Relaxed surfaces of InAl3P4 (I-42m)

Miller indices refer to the conventional cell with roughly a = 5.6 Å, c = 11.2 Å. A slab's termination, or an adsorbate's site, needn't be the most stable one. Unless it was free, the lattice is the bulk crystal's, which may come from another functional.

A (103) slab (24 Al, 8 In and 32 P atoms), relaxed in r2SCAN:
64
Lattice="5.5811 0 0 0 20.1109 0 0 0 26.7067" pbc="T T F"
P 3.968 4.969 7.383
Al 4.86 2.858 7.87
P 3.849 8.792 8.103
P 2.236 14.395 8.083
P 1.63 18.693 8.121
Al 5.065 6.779 8.333
In 3.123 0.73 8.444
Al 2.794 16.708 8.52
P 1.304 2.643 9.016
In 4.974 10.852 8.955
P 3.882 13.254 9.237
Al 2.64 4.596 9.3
Al 0.321 14.601 9.623
P 1.366 6.599 9.71
P 4.692 16.633 9.834
Al 2.648 8.558 10.134
Al 0.377 18.628 10.146
P 4.407 0.262 10.673
P 1.331 10.516 10.675
Al 0.047 2.24 10.988
P 4.07 4.118 11.227
Al 2.731 12.436 11.192
P 1.39 14.254 11.676
In 5.464 6.172 11.758
In 3.043 16.251 11.848
P 3.978 8.242 12.142
P 1.52 18.248 12.199
Al 3.002 20.057 12.549
Al 5.507 10.023 12.601
P 1.588 1.895 12.769
P 4.236 11.993 12.97
Al 2.795 3.846 13.174
Al 0.004 13.906 13.533
P 1.445 5.759 13.737
P 4.379 15.857 13.938
Al 2.717 7.729 14.106
Al 0.211 17.806 14.158
P 4.311 19.615 14.507
P 1.187 9.51 14.565
In 0.252 1.501 14.858
In 2.674 11.58 14.949
P 4.181 3.498 15.031
Al 5.522 5.315 15.515
P 1.28 13.634 15.48
Al 2.838 15.512 15.719
P 4.122 7.236 16.031
P 1.616 17.49 16.034
Al 5.439 9.194 16.573
Al 3.167 19.234 16.56
P 1.902 1.119 16.872
P 4.157 11.153 16.997
Al 3.111 3.151 17.084
Al 5.431 13.156 17.407
P 1.091 4.498 17.469
P 4.094 15.108 17.69
In 2.183 6.9 17.752
Al 0.003 1.044 18.187
In 0.333 17.022 18.263
Al 2.275 10.973 18.374
P 5.026 3.357 18.624
P 1.059 8.96 18.604
P 4.42 19.17 18.586
Al 2.07 14.894 18.836
P 1.177 12.783 19.324
